Relaxed structures from a DFT study of Cl2 adsorbed on Si0.5Ge0.5(100)-(2×1), with one Cl on each dimer atom

They can include metastable forms and reference structures, such as a clean host or a free molecule. Learned potentials proposed many of the starting structures, and made any amorphous part.

A slab (Cl10Ge28H16Si28), relaxed in r2SCAN+rVV10 with the first 32 atoms held:
82
Lattice="11.0667 0 0 0 11.0667 0 0 0 28" pbc="T T F"
H 3.596 0.844 5.008
H 9.13 0.837 5.006
H 4.705 1.918 5.013
H 10.255 1.961 5.027
H 0.814 3.579 5.035
H 6.37 3.603 5.013
H 1.926 4.693 5.019
H 7.489 4.716 5.039
H 9.122 6.337 5.039
H 3.593 6.367 5
H 4.722 7.495 5.027
H 10.248 7.492 5.04
H 0.82 9.111 5.042
H 6.348 9.117 5.04
H 1.931 10.231 5.012
H 7.464 10.232 5.009
Ge 2.767 0 5.954
Ge 8.3 0 5.954
Si 0 2.767 5.954
Ge 5.533 2.767 5.954
Ge 2.767 5.533 5.954
Si 8.3 5.533 5.954
Si 0 8.3 5.954
Si 5.533 8.3 5.954
Si 1.383 1.383 7.337
Ge 6.917 1.383 7.337
Si 4.15 4.15 7.337
Ge 9.683 4.15 7.337
Si 1.383 6.917 7.337
Si 6.917 6.917 7.337
Ge 4.15 9.683 7.337
Ge 9.683 9.683 7.337
Si 2.725 2.805 8.668
Si 0.046 5.515 8.697
Ge 5.536 5.533 8.716
Ge 2.753 8.28 8.736
Si 8.258 8.302 8.682
Si 5.547 11.047 8.709
Ge 0.002 0.043 8.756
Ge 8.331 2.742 8.78
Ge 4.115 1.382 9.984
Ge 9.66 6.898 9.987
Si 1.366 4.128 10.119
Si 6.936 4.163 10.059
Si 1.399 9.701 10.061
Si 9.715 1.398 10.215
Ge 4.164 6.923 10.209
Ge 6.904 9.665 10.157
Ge 5.537 2.773 11.366
Si 8.279 5.54 11.371
Ge 11.053 8.321 11.369
Si 2.772 11.056 11.372
Si 0.035 2.766 11.56
Ge 2.728 5.493 11.59
Si 5.538 8.307 11.632
Ge 8.337 11.059 11.615
Si 1.437 1.299 12.816
Si 6.971 6.845 12.847
Si 4.101 9.768 12.849
Ge 6.833 1.416 12.925
Ge 4.219 4.098 12.93
Ge 9.651 4.226 12.854
Ge 1.297 6.967 12.921
Si 9.773 9.629 12.9
Si 5.014 0.446 14.126
Ge 3.27 2.183 14.111
Ge 7.76 3.325 14.131
Si 6.037 5.094 14.122
Si 10.558 6.021 14.146
Ge 8.822 7.77 14.088
Ge 2.244 8.885 14.101
Si 0.48 10.62 14.076
Cl 11.042 0.132 15.972
Cl 5.547 5.623 16.036
Cl 5.498 11.001 16.046
Cl 2.728 2.685 16.141
Cl 11.03 5.475 16.055
Cl 8.219 8.301 16.11
Cl 2.747 8.404 16.146
Cl 8.264 2.847 16.177
Cl 10.543 8.383 18.167
Cl 1.013 8.53 19.439

A slab (Cl10Ge28H16Si28), relaxed in r2SCAN+rVV10 with the first 32 atoms held:
82
Lattice="11.0667 0 0 0 11.0667 0 0 0 28" pbc="T T F"
H 3.596 0.844 5.008
H 9.13 0.837 5.006
H 4.705 1.918 5.013
H 10.255 1.961 5.027
H 0.814 3.579 5.035
H 6.37 3.603 5.013
H 1.926 4.693 5.019
H 7.489 4.716 5.039
H 9.122 6.337 5.039
H 3.593 6.367 5
H 4.722 7.495 5.027
H 10.248 7.492 5.04
H 0.82 9.111 5.042
H 6.348 9.117 5.04
H 1.931 10.231 5.012
H 7.464 10.232 5.009
Ge 2.767 0 5.954
Ge 8.3 0 5.954
Si 0 2.767 5.954
Ge 5.533 2.767 5.954
Ge 2.767 5.533 5.954
Si 8.3 5.533 5.954
Si 0 8.3 5.954
Si 5.533 8.3 5.954
Si 1.383 1.383 7.337
Ge 6.917 1.383 7.337
Si 4.15 4.15 7.337
Ge 9.683 4.15 7.337
Si 1.383 6.917 7.337
Si 6.917 6.917 7.337
Ge 4.15 9.683 7.337
Ge 9.683 9.683 7.337
Si 2.725 2.804 8.668
Si 0.046 5.513 8.697
Ge 5.538 5.532 8.717
Ge 2.754 8.28 8.736
Si 8.258 8.302 8.682
Si 5.546 11.047 8.71
Ge 0.001 0.044 8.756
Ge 8.331 2.743 8.781
Ge 4.114 1.381 9.987
Ge 9.659 6.897 9.986
Si 1.364 4.125 10.12
Si 6.937 4.164 10.063
Si 1.4 9.704 10.058
Si 9.714 1.399 10.218
Ge 4.165 6.922 10.209
Ge 6.904 9.665 10.158
Ge 5.538 2.771 11.368
Si 8.281 5.541 11.377
Ge 11.053 8.324 11.361
Si 2.768 11.056 11.377
Si 0.032 2.766 11.567
Ge 2.728 5.491 11.586
Si 5.538 8.307 11.632
Ge 8.336 11.06 11.618
Si 1.432 1.296 12.826
Si 4.103 9.768 12.848
Ge 6.834 1.417 12.932
Ge 4.215 4.095 12.928
Ge 9.65 4.227 12.865
Si 6.969 6.845 12.851
Ge 1.295 6.967 12.909
Si 9.773 9.624 12.896
Si 5.013 0.445 14.129
Ge 3.268 2.181 14.114
Ge 7.756 3.33 14.142
Si 6.026 5.096 14.121
Si 10.565 6.025 14.148
Ge 8.822 7.769 14.092
Ge 2.247 8.878 14.094
Si 0.479 10.607 14.08
Cl 11.047 0.071 15.994
Cl 0.026 5.507 16.05
Cl 5.509 5.641 16.023
Cl 2.724 2.679 16.145
Cl 2.749 8.394 16.14
Cl 8.253 8.364 16.107
Cl 5.493 11.001 16.05
Cl 8.266 2.865 16.188
Cl 8.334 6.112 18.259
Cl 8.472 4.574 19.529

A slab (Cl10Ge28H16Si28), relaxed in r2SCAN+rVV10 with the first 32 atoms held:
82
Lattice="11.0667 0 0 0 11.0667 0 0 0 28" pbc="T T F"
H 3.596 0.844 5.008
H 9.13 0.837 5.006
H 4.705 1.918 5.013
H 10.255 1.961 5.027
H 0.814 3.579 5.035
H 6.37 3.603 5.013
H 1.926 4.693 5.019
H 7.489 4.716 5.039
H 9.122 6.337 5.039
H 3.593 6.367 5
H 4.722 7.495 5.027
H 10.248 7.492 5.04
H 0.82 9.111 5.042
H 6.348 9.117 5.04
H 1.931 10.231 5.012
H 7.464 10.232 5.009
Ge 2.767 0 5.954
Ge 8.3 0 5.954
Si 0 2.767 5.954
Ge 5.533 2.767 5.954
Ge 2.767 5.533 5.954
Si 8.3 5.533 5.954
Si 0 8.3 5.954
Si 5.533 8.3 5.954
Si 1.383 1.383 7.337
Ge 6.917 1.383 7.337
Si 4.15 4.15 7.337
Ge 9.683 4.15 7.337
Si 1.383 6.917 7.337
Si 6.917 6.917 7.337
Ge 4.15 9.683 7.337
Ge 9.683 9.683 7.337
Si 2.725 2.805 8.668
Si 0.047 5.513 8.697
Ge 5.537 5.532 8.716
Ge 2.753 8.28 8.735
Si 8.258 8.302 8.682
Si 5.546 11.049 8.71
Ge 0.001 0.044 8.756
Ge 8.331 2.743 8.78
Ge 4.115 1.383 9.988
Ge 9.661 6.899 9.985
Si 1.365 4.126 10.121
Si 6.937 4.163 10.062
Si 1.399 9.702 10.057
Si 9.715 1.4 10.216
Ge 4.163 6.921 10.208
Ge 6.904 9.667 10.156
Ge 5.538 2.775 11.371
Si 8.282 5.543 11.371
Ge 11.054 8.322 11.364
Si 2.766 11.057 11.373
Si 0.034 2.765 11.566
Ge 2.729 5.49 11.59
Si 5.537 8.307 11.626
Ge 8.338 11.062 11.615
Si 1.436 1.296 12.825
Si 6.972 6.849 12.841
Si 4.1 9.766 12.839
Ge 6.832 1.414 12.932
Ge 4.217 4.096 12.937
Ge 9.653 4.231 12.859
Ge 1.295 6.964 12.915
Si 9.773 9.628 12.894
Si 5.013 0.435 14.126
Ge 3.271 2.178 14.119
Ge 7.755 3.334 14.128
Si 6.031 5.107 14.122
Si 10.551 6.036 14.146
Ge 8.814 7.779 14.089
Ge 2.247 8.879 14.091
Si 0.481 10.608 14.078
Cl 11.051 0.067 15.994
Cl 5.542 5.682 16.021
Cl 5.501 10.945 16.03
Cl 2.717 2.679 16.145
Cl 11.02 5.54 16.072
Cl 8.27 8.313 16.112
Cl 2.746 8.394 16.138
Cl 8.326 2.861 16.173
Cl 5.982 2.773 18.163
Cl 4.439 2.633 19.43

A slab (Cl10Ge28H16Si28), relaxed in r2SCAN+rVV10 with the first 32 atoms held:
82
Lattice="11.0667 0 0 0 11.0667 0 0 0 28" pbc="T T F"
H 3.596 0.844 5.008
H 9.13 0.837 5.006
H 4.705 1.918 5.013
H 10.255 1.961 5.027
H 0.814 3.579 5.035
H 6.37 3.603 5.013
H 1.926 4.693 5.019
H 7.489 4.716 5.039
H 9.122 6.337 5.039
H 3.593 6.367 5
H 4.722 7.495 5.027
H 10.248 7.492 5.04
H 0.82 9.111 5.042
H 6.348 9.117 5.04
H 1.931 10.231 5.012
H 7.464 10.232 5.009
Ge 2.767 0 5.954
Ge 8.3 0 5.954
Si 0 2.767 5.954
Ge 5.533 2.767 5.954
Ge 2.767 5.533 5.954
Si 8.3 5.533 5.954
Si 0 8.3 5.954
Si 5.533 8.3 5.954
Si 1.383 1.383 7.337
Ge 6.917 1.383 7.337
Si 4.15 4.15 7.337
Ge 9.683 4.15 7.337
Si 1.383 6.917 7.337
Si 6.917 6.917 7.337
Ge 4.15 9.683 7.337
Ge 9.683 9.683 7.337
Si 5.523 0.036 8.68
Si 2.727 2.812 8.674
Si 0.048 5.509 8.745
Ge 5.538 5.518 8.722
Ge 2.767 8.253 8.734
Si 8.277 8.279 8.652
Ge 11.062 0.043 8.75
Ge 8.322 2.752 8.793
Ge 4.107 1.414 10.021
Ge 9.593 6.864 10.043
Si 1.388 9.67 10.019
Ge 6.951 9.733 9.996
Si 6.896 4.136 10.103
Si 9.724 1.417 10.214
Si 1.43 4.132 10.178
Ge 4.185 6.899 10.227
Ge 0.013 8.264 11.339
Si 2.715 11.056 11.325
Si 5.572 8.461 11.42
Ge 5.558 2.739 11.482
Si 8.145 5.532 11.48
Ge 8.375 10.994 11.544
Si 0.035 2.787 11.573
Ge 2.867 5.424 11.735
Si 4.076 9.753 12.718
Si 1.4 1.262 12.805
Si 6.941 7.172 12.794
Si 9.841 9.617 12.847
Ge 6.841 1.222 12.906
Ge 9.612 4.224 12.874
Ge 1.29 6.884 12.905
Ge 4.372 3.995 13.238
Ge 2.279 8.803 13.991
Si 4.974 0.304 14.129
Ge 3.205 2.055 14.142
Cl 5.299 6.952 14.106
Ge 8.855 7.852 14.091
Si 0.546 10.533 14.073
Ge 8.025 2.907 14.165
Si 10.512 6.032 14.172
Si 6.151 4.058 15.092
Cl 9.071 2.097 15.875
Cl 5.484 10.548 15.929
Cl 2.213 2.583 16.005
Cl 2.782 8.254 16.029
Cl 10.938 5.574 16.115
Cl 8.388 8.565 16.073
Cl 0.226 10.757 16.077
Cl 7.004 5.531 16.247
Cl 5.456 2.776 16.534

A slab (Cl10Ge28H16Si28), relaxed in r2SCAN+rVV10 with the first 32 atoms held:
82
Lattice="11.0667 0 0 0 11.0667 0 0 0 28" pbc="T T F"
H 3.596 0.844 5.008
H 9.13 0.837 5.006
H 4.705 1.918 5.013
H 10.255 1.961 5.027
H 0.814 3.579 5.035
H 6.37 3.603 5.013
H 1.926 4.693 5.019
H 7.489 4.716 5.039
H 9.122 6.337 5.039
H 3.593 6.367 5
H 4.722 7.495 5.027
H 10.248 7.492 5.04
H 0.82 9.111 5.042
H 6.348 9.117 5.04
H 1.931 10.231 5.012
H 7.464 10.232 5.009
Ge 2.767 0 5.954
Ge 8.3 0 5.954
Si 0 2.767 5.954
Ge 5.533 2.767 5.954
Ge 2.767 5.533 5.954
Si 8.3 5.533 5.954
Si 0 8.3 5.954
Si 5.533 8.3 5.954
Si 1.383 1.383 7.337
Ge 6.917 1.383 7.337
Si 4.15 4.15 7.337
Ge 9.683 4.15 7.337
Si 1.383 6.917 7.337
Si 6.917 6.917 7.337
Ge 4.15 9.683 7.337
Ge 9.683 9.683 7.337
Si 2.721 2.816 8.654
Si 0.034 5.529 8.706
Ge 5.519 5.548 8.714
Ge 2.734 8.293 8.746
Si 8.283 8.282 8.685
Si 5.548 11.05 8.699
Ge 0.015 0.023 8.772
Ge 8.343 2.728 8.771
Ge 4.101 1.385 9.957
Si 6.953 4.179 10.01
Si 1.356 4.132 10.1
Ge 9.672 6.905 10.055
Si 1.391 9.684 10.127
Ge 6.921 9.655 10.116
Si 9.731 1.391 10.215
Ge 4.131 6.931 10.218
Ge 5.543 2.803 11.283
Si 2.783 0.019 11.386
Si 8.278 5.483 11.389
Si 0.028 2.791 11.546
Ge 0.005 8.297 11.511
Ge 2.662 5.513 11.607
Si 5.537 8.337 11.583
Ge 8.371 11.005 11.591
Si 1.415 1.315 12.825
Ge 6.791 1.382 12.78
Ge 4.172 4.05 12.834
Si 6.965 6.871 12.77
Si 4.153 9.811 12.833
Ge 9.881 4.452 12.884
Si 9.755 9.623 13.024
Ge 1.315 6.942 13.125
Ge 8.334 2.853 13.908
Si 5.045 0.496 14.124
Ge 3.267 2.183 14.104
Si 5.598 5.475 14.063
Ge 2.338 8.958 14.124
Si 0.535 10.621 14.13
Ge 8.71 7.753 14.162
Si 10.644 6.298 14.692
Cl 6.898 4.304 15.333
Cl 4.497 6.429 15.474
Cl 8.91 1.732 15.639
Cl 5.674 0.222 16.045
Cl 10.726 4.655 15.965
Cl 7.717 8.344 16.003
Cl 0.423 0.081 16.106
Cl 2.892 2.813 16.136
Cl 0.095 7.71 16.213
Cl 3.066 9.095 16.172
